Relaxed structures from a DFT study of an interstitial N2 molecule in amorphous In-Zn oxide (In:Zn = 5:1)

They can include metastable forms and reference structures, such as a clean host or a free molecule. Learned potentials proposed many of the starting structures, and made any amorphous part.

A periodic cell (In60N2O102Zn12), relaxed in r2SCAN:
176
Lattice="13.2377 0 0 0 13.2377 0 0 0 13.2377" pbc="T T T"
In 3.187 12.809 0.075
O 9.296 0.76 0.193
O 12.183 4.355 0.223
O 0.452 9.465 0.17
In 2.939 5.124 0.307
O 11.287 7.272 0.396
In 5.748 8.197 0.383
O 5.084 11.985 0.448
In 13.165 6.257 0.536
O 12.229 1.012 0.555
O 6.542 1.59 0.656
O 3.789 9.094 0.838
In 7.425 12.988 0.762
O 3.391 1.424 0.897
N 9.908 2.971 0.902
In 0.111 2.732 1.006
O 1.917 6.774 1.123
In 9.011 7.106 1.089
O 7.484 4.203 1.196
In 11.657 9.337 1.171
Zn 0.806 11.258 1.15
O 9.134 11.524 1.168
O 4.476 3.828 1.27
In 10.742 13.026 1.36
O 1.768 3.861 1.731
In 5.779 5.386 1.714
O 12.158 11.439 1.83
O 7.019 7.063 1.92
O 6.302 9.587 1.881
N 10.001 2.91 1.995
O 2.568 11.709 2.108
O 9.534 8.841 2.221
In 4.716 10.997 2.286
In 6.816 2.683 2.454
In 2.929 8.059 2.458
In 3.404 2.51 2.631
O 9.533 5.771 2.628
O 6.836 12.072 2.633
O 12.912 6.074 2.684
In 8.149 10.438 2.716
O 12.539 3.162 2.896
In 11.27 4.841 3.019
O 4.409 6.63 3.011
O 8.025 1.17 3.177
O 12.112 9.177 3.205
O 11.06 0.355 3.37
In 5.957 8.165 3.494
O 5.233 1.796 3.563
O 6.292 4.484 3.595
In 1.181 4.603 3.594
O 1.979 1.388 3.799
O 1.642 8.862 3.827
O 4.253 9.384 3.794
In 11.865 11.489 3.98
In 12.929 1.466 4.119
In 8.09 5.485 4.121
In 2.505 12.591 4.06
In 0.035 7.645 4.155
In 10.289 8.678 4.172
O 4.646 12.132 4.171
In 6.435 0.131 4.267
O 3.222 3.971 4.27
O 9.784 10.76 4.278
In 9.583 1.637 4.387
O 7.146 9.59 4.624
O 0.224 12.758 4.591
O 8.78 3.632 4.892
In 4.626 5.534 4.919
O 1.275 6.162 4.893
O 6.482 6.774 5.003
O 11.275 5.106 5.052
O 9.144 7.184 5.097
O 0.549 3.248 5.179
Zn 5.248 2.53 5.392
Zn 5.598 10.805 5.351
O 11.361 2.067 5.502
In 2.829 9.354 5.51
O 11.772 8.051 5.564
O 2.225 11.366 5.715
O 9.4 0.181 5.924
In 2.36 2.616 5.87
O 6.934 1.724 5.963
O 7.002 12.106 6.01
O 12.017 11.037 6.119
O 3.931 1.351 6.196
O 3.656 7.046 6.218
In 7.607 8.179 6.171
In 9.056 11.341 6.195
O 5.545 4.212 6.342
In 12.217 3.829 6.362
In 10.625 6.442 6.492
O 4.632 9.848 6.697
In 0.546 12.216 6.736
In 7.826 3.592 6.786
In 1.739 6.137 6.905
O 1.21 8.464 6.851
O 9.092 9.42 7.021
O 1.296 1.036 7.203
O 2.667 4.257 7.193
In 12.453 9.331 7.213
In 10.644 1.166 7.285
O 12.787 5.563 7.323
In 7.625 0.466 7.418
O 8.922 5.412 7.379
Zn 4.826 7.939 7.463
Zn 3.201 0.634 7.809
O 6.683 7.651 7.929
O 8.957 2.177 8.034
O 12.149 0.028 8.139
O 11.244 7.666 8.093
O 11.728 2.851 8.178
In 4.524 3.927 8.211
O 9.071 12.202 8.249
O 0.937 10.826 8.331
Zn 4.539 10.746 8.466
O 6.777 3.991 8.696
In 1.888 8.858 8.838
In 0.16 1.743 8.889
In 7.559 5.979 8.879
O 3.451 12.337 8.928
O 1.361 6.754 8.99
O 3.951 8.846 9.024
In 9.75 8.926 8.951
O 3.934 2.088 9.107
In 12.507 6.363 9.212
O 11.49 10.055 9.156
O 6.825 0.721 9.402
In 11.137 12.069 9.506
O 4.176 5.47 9.578
Zn 10.488 3.21 9.698
O 5.827 11.471 9.78
Zn 4.907 0.28 9.859
Zn 7.284 2.554 9.949
O 1.092 3.529 9.851
O 9.109 7.171 9.992
In 7.85 12.055 10.037
O 1.311 0.606 10.232
In 1.73 11.731 10.217
O 11.412 4.925 10.394
Zn 4.63 7.652 10.445
O 8.543 9.952 10.371
In 2.305 5.564 10.472
O 6.389 6.561 10.55
O 1.266 9.575 10.672
O 11.76 1.869 10.836
In 2.602 2.244 10.84
O 12.145 7.636 10.855
O 12.741 11.873 10.877
O 9.737 12.581 10.939
O 9.023 2.826 10.967
In 7.569 8.18 11.082
Zn 5.248 5.097 11.332
In 12.525 9.716 11.265
O 3.017 7.351 11.444
In 12.908 3.78 11.488
O 4.104 0.825 11.589
O 6.3 3.433 11.565
In 10.578 6.536 11.62
Zn 9.979 1.161 11.691
O 5.663 8.979 11.673
O 3.227 11.024 11.712
O 3.517 3.96 11.844
In 5.322 11.044 11.798
In 13.136 0.456 11.978
O 1.019 5.39 12.113
O 7.323 11.814 12.158
O 0.988 2.316 12.377
In 8.111 3.892 12.545
In 2.384 9.069 12.457
In 9.034 10.597 12.49
O 8.94 5.819 12.592
O 10.959 9.983 12.56
In 4.894 2.357 12.915
O 1.236 12.412 12.899
O 8.168 8.627 12.994
O 4.992 6.209 13.151

A periodic cell (In60N2O102Zn12), relaxed in HSE06:
176
Lattice="13.2377 0 0 0 13.2377 0 0 0 13.2377" pbc="T T T"
In 3.187 12.826 0.039
O 9.366 0.671 0.198
O 12.236 4.292 0.193
O 11.405 7.267 0.333
In 2.913 4.99 0.355
In 5.487 8.11 0.401
O 5.023 11.937 0.429
O 0.693 9.441 0.459
O 12.268 0.906 0.553
O 6.556 1.535 0.647
In 13.175 6.159 0.607
In 7.508 12.971 0.747
N 9.923 2.981 0.837
O 3.442 1.39 0.91
O 3.672 9.062 0.852
In 0.069 2.659 1.017
O 7.439 4.168 1.144
In 8.98 7.083 1.111
In 11.907 9.306 1.057
O 9.191 11.459 1.19
O 4.485 3.77 1.308
O 1.9 6.551 1.323
Zn 0.877 11.29 1.275
In 10.794 12.942 1.381
In 5.757 5.353 1.702
O 6.909 7.077 1.71
O 1.743 3.723 1.767
O 6.217 9.574 1.823
N 9.946 2.893 1.922
O 12.217 11.385 2.004
O 2.604 11.776 2.17
In 4.686 11.001 2.287
In 6.798 2.664 2.421
O 9.202 8.712 2.397
In 2.844 8.037 2.473
In 3.41 2.458 2.647
O 9.509 5.707 2.622
O 6.852 12.079 2.593
O 12.889 5.918 2.725
In 8.088 10.419 2.692
O 12.417 3.07 2.867
O 4.404 6.646 2.989
O 11.987 8.792 3.005
In 11.226 4.773 3.114
O 8.011 1.193 3.203
O 11.02 0.362 3.38
In 5.929 8.177 3.43
O 5.247 1.788 3.569
O 6.314 4.479 3.567
In 1.245 4.631 3.569
O 1.991 1.396 3.831
O 4.196 9.371 3.768
O 1.573 8.826 3.858
In 8.09 5.463 4.141
In 13.224 7.56 4.129
In 10.263 8.666 4.136
In 11.788 11.648 4.083
In 2.547 12.642 4.102
In 6.443 0.127 4.242
In 12.919 1.516 4.155
O 4.67 12.134 4.165
O 3.24 3.984 4.261
O 9.802 10.751 4.313
In 9.562 1.641 4.408
O 7.072 9.598 4.616
O 0.186 12.851 4.673
O 8.783 3.637 4.923
In 4.633 5.55 4.903
O 1.259 6.151 4.911
O 6.482 6.785 4.913
O 0.545 3.288 5.146
O 11.265 5.123 5.116
O 9.125 7.169 5.11
Zn 5.253 2.53 5.401
Zn 5.581 10.808 5.357
O 11.34 2.135 5.503
O 11.748 8.062 5.529
In 2.786 9.385 5.483
O 2.197 11.387 5.686
O 9.432 0.179 5.937
In 2.35 2.659 5.867
O 6.932 1.735 5.99
O 6.999 12.132 5.991
In 7.574 8.175 6.121
O 12.084 11.038 6.125
O 3.898 1.383 6.177
O 3.645 7.028 6.21
In 9.004 11.342 6.19
O 5.531 4.233 6.339
In 12.259 3.869 6.39
In 10.566 6.461 6.498
O 4.574 9.874 6.686
In 7.811 3.601 6.806
In 0.565 12.244 6.758
In 1.743 6.159 6.917
O 1.207 8.498 6.894
O 9.022 9.425 7.012
In 12.44 9.295 7.137
O 1.286 1.073 7.234
O 2.659 4.279 7.196
In 10.631 1.257 7.272
In 7.628 0.471 7.424
O 8.893 5.417 7.391
O 12.835 5.585 7.35
Zn 4.789 7.976 7.435
Zn 3.196 0.706 7.822
O 6.642 7.619 7.853
O 8.918 2.172 8.026
O 12.114 0.09 8.1
O 11.228 7.681 8.057
O 11.726 2.897 8.191
In 4.508 3.963 8.21
O 9.025 12.187 8.241
O 1.028 10.887 8.351
Zn 4.543 10.769 8.475
O 6.761 4.024 8.703
In 0.143 1.75 8.917
In 7.527 6.014 8.873
In 1.891 8.893 8.867
In 9.716 8.925 8.912
O 3.515 12.395 8.91
O 1.352 6.793 9.025
O 3.951 8.87 9.023
O 11.439 10.119 9.041
O 3.948 2.132 9.107
In 12.496 6.398 9.207
O 6.834 0.704 9.406
In 11.084 12.138 9.421
O 4.163 5.466 9.621
Zn 10.564 3.266 9.783
O 5.852 11.425 9.818
Zn 4.922 0.305 9.865
Zn 7.309 2.559 9.924
O 1.082 3.5 9.86
O 9.088 7.172 9.951
In 7.849 12.025 10.051
O 1.342 0.617 10.233
In 1.777 11.774 10.179
O 11.472 4.989 10.447
O 8.587 9.947 10.374
In 2.336 5.698 10.532
Zn 4.685 7.726 10.453
O 6.394 6.61 10.572
O 1.191 9.618 10.681
O 11.784 1.879 10.84
In 2.611 2.265 10.831
O 12.042 7.749 10.752
O 12.723 11.95 10.757
O 9.735 12.581 10.907
O 9.042 2.828 10.969
In 12.421 9.817 11.004
In 7.643 8.167 11.167
Zn 5.237 5.081 11.335
O 3.038 7.496 11.421
In 12.974 3.784 11.496
O 4.104 0.836 11.585
O 6.314 3.431 11.558
In 10.575 6.618 11.64
O 3.264 11.013 11.623
Zn 9.996 1.152 11.698
O 5.768 8.97 11.78
In 5.366 11.026 11.825
O 3.529 3.897 11.879
In 13.172 0.423 11.969
O 1.083 5.401 12.146
O 7.381 11.76 12.194
O 0.992 2.281 12.396
In 2.347 9.188 12.426
In 8.111 3.925 12.506
In 9.183 10.623 12.472
O 8.979 5.803 12.601
O 11.187 10.203 12.587
In 4.92 2.33 12.916
O 8.682 8.581 12.853
O 1.253 12.346 12.895
O 4.857 6.12 13.142

A periodic cell (In60O102Zn12), relaxed in r2SCAN:
174
Lattice="13.2377 0 0 0 13.2377 0 0 0 13.2377" pbc="T T T"
In 3.173 12.826 0.056
O 12.092 4.372 0.164
O 0.472 9.454 0.178
O 9.249 1.022 0.265
In 2.881 5.042 0.327
O 12.141 0.979 0.426
O 11.286 7.303 0.377
In 5.691 8.189 0.371
O 5.053 11.986 0.432
In 13.109 6.232 0.59
O 6.509 1.643 0.723
O 3.728 9.05 0.814
In 7.438 13.069 0.754
O 3.416 1.421 0.897
In 13.151 2.718 0.99
In 9.002 7.109 1.059
In 11.658 9.368 1.13
O 9.12 11.615 1.123
Zn 0.787 11.274 1.153
O 4.426 3.85 1.297
O 7.584 4.204 1.288
In 10.678 13.119 1.365
O 1.87 6.506 1.466
O 1.633 3.697 1.749
In 5.786 5.376 1.7
O 6.277 9.607 1.846
O 12.135 11.464 1.799
O 6.998 7.079 1.872
O 2.565 11.722 2.105
O 9.497 8.883 2.177
In 4.717 11.034 2.29
In 6.883 2.703 2.531
In 2.914 8.07 2.472
In 3.4 2.478 2.637
O 6.818 12.106 2.607
O 11.981 2.871 2.742
O 9.535 5.84 2.651
O 12.802 6.009 2.725
In 8.135 10.48 2.68
In 11.173 4.738 3.039
O 4.426 6.661 3.009
O 8.067 1.153 3.199
O 12.081 9.18 3.165
O 11.032 0.28 3.39
In 1.353 4.838 3.451
In 5.953 8.193 3.468
O 5.259 1.819 3.588
O 6.285 4.524 3.603
O 1.983 1.378 3.814
O 1.604 8.908 3.806
O 4.231 9.404 3.773
In 11.845 11.494 3.943
In 12.923 1.479 4.055
In 8.084 5.522 4.122
In 13.232 7.672 4.13
In 10.255 8.684 4.123
In 2.493 12.581 4.059
O 3.249 4.024 4.215
O 4.649 12.152 4.185
In 6.449 0.144 4.276
O 9.756 10.769 4.253
In 9.653 1.657 4.357
O 7.122 9.623 4.598
O 0.212 12.768 4.559
O 8.757 3.624 4.831
O 0.519 3.368 4.902
In 4.649 5.575 4.915
O 1.309 6.266 4.872
O 6.482 6.818 4.997
O 11.195 5.094 5.068
O 9.121 7.226 5.097
Zn 5.237 2.559 5.415
Zn 5.614 10.835 5.363
O 11.425 2.068 5.495
O 11.742 8.084 5.54
In 2.812 9.377 5.491
O 2.197 11.383 5.72
In 2.289 2.677 5.77
O 9.408 0.241 5.94
O 6.92 1.769 6.011
O 7.032 12.14 6.012
O 11.957 11.076 6.104
O 3.874 1.444 6.188
O 3.658 7.082 6.224
In 7.592 8.236 6.164
In 9.112 11.389 6.19
In 12.293 3.866 6.286
O 5.532 4.255 6.35
In 10.6 6.466 6.475
O 4.62 9.884 6.689
In 0.504 12.262 6.709
In 7.833 3.617 6.782
O 1.187 8.489 6.84
In 1.739 6.182 6.895
O 9.075 9.471 7.023
O 1.244 1.123 7.148
O 2.618 4.276 7.143
In 12.426 9.363 7.188
In 10.681 1.224 7.276
O 8.879 5.446 7.35
O 12.817 5.604 7.274
In 7.66 0.508 7.433
Zn 4.825 7.985 7.462
Zn 3.154 0.706 7.785
O 6.68 7.697 7.927
O 12.153 0.056 8.138
O 9.011 2.244 8.051
O 11.771 2.924 8.125
O 11.224 7.684 8.072
In 4.48 3.948 8.193
O 0.909 10.855 8.29
O 9.095 12.25 8.272
Zn 4.529 10.79 8.453
O 6.765 4.01 8.704
In 1.875 8.881 8.811
In 0.153 1.8 8.882
In 7.526 6.001 8.871
In 9.727 8.944 8.943
O 3.437 12.387 8.88
O 1.352 6.778 8.997
O 3.936 8.883 9.024
O 3.912 2.116 9.104
O 11.463 10.085 9.14
In 12.495 6.376 9.176
O 6.839 0.774 9.408
In 11.114 12.109 9.502
Zn 10.469 3.217 9.646
O 4.153 5.465 9.596
Zn 4.899 0.323 9.833
O 5.818 11.525 9.769
O 1.111 3.596 9.873
Zn 7.275 2.613 9.996
O 9.081 7.19 9.985
In 7.849 12.115 10.049
In 1.719 11.761 10.149
O 1.32 0.643 10.197
O 11.413 4.936 10.354
Zn 4.601 7.674 10.443
O 8.522 9.995 10.355
In 2.289 5.599 10.498
O 6.35 6.606 10.536
O 1.24 9.608 10.634
O 11.779 1.895 10.761
O 12.112 7.639 10.826
O 12.753 11.888 10.83
In 2.596 2.267 10.854
O 9.047 2.833 10.98
O 9.748 12.618 10.988
In 7.542 8.22 11.062
In 12.496 9.722 11.206
Zn 5.275 5.107 11.353
In 12.899 3.802 11.471
O 2.99 7.391 11.457
O 4.108 0.848 11.58
O 6.351 3.463 11.641
In 10.555 6.519 11.604
Zn 10.023 1.199 11.745
O 5.643 9.013 11.679
O 3.22 11.064 11.656
In 5.323 11.083 11.784
In 13.148 0.455 11.927
O 3.528 3.946 11.856
O 1.049 5.407 12.204
O 7.319 11.871 12.158
O 0.942 2.331 12.387
In 2.376 9.159 12.404
O 10.963 10.023 12.526
In 9.03 10.624 12.469
O 8.958 5.758 12.61
In 8.211 3.753 12.673
In 4.897 2.376 12.922
O 1.225 12.424 12.901
O 8.202 8.642 12.954
O 4.968 6.193 13.149
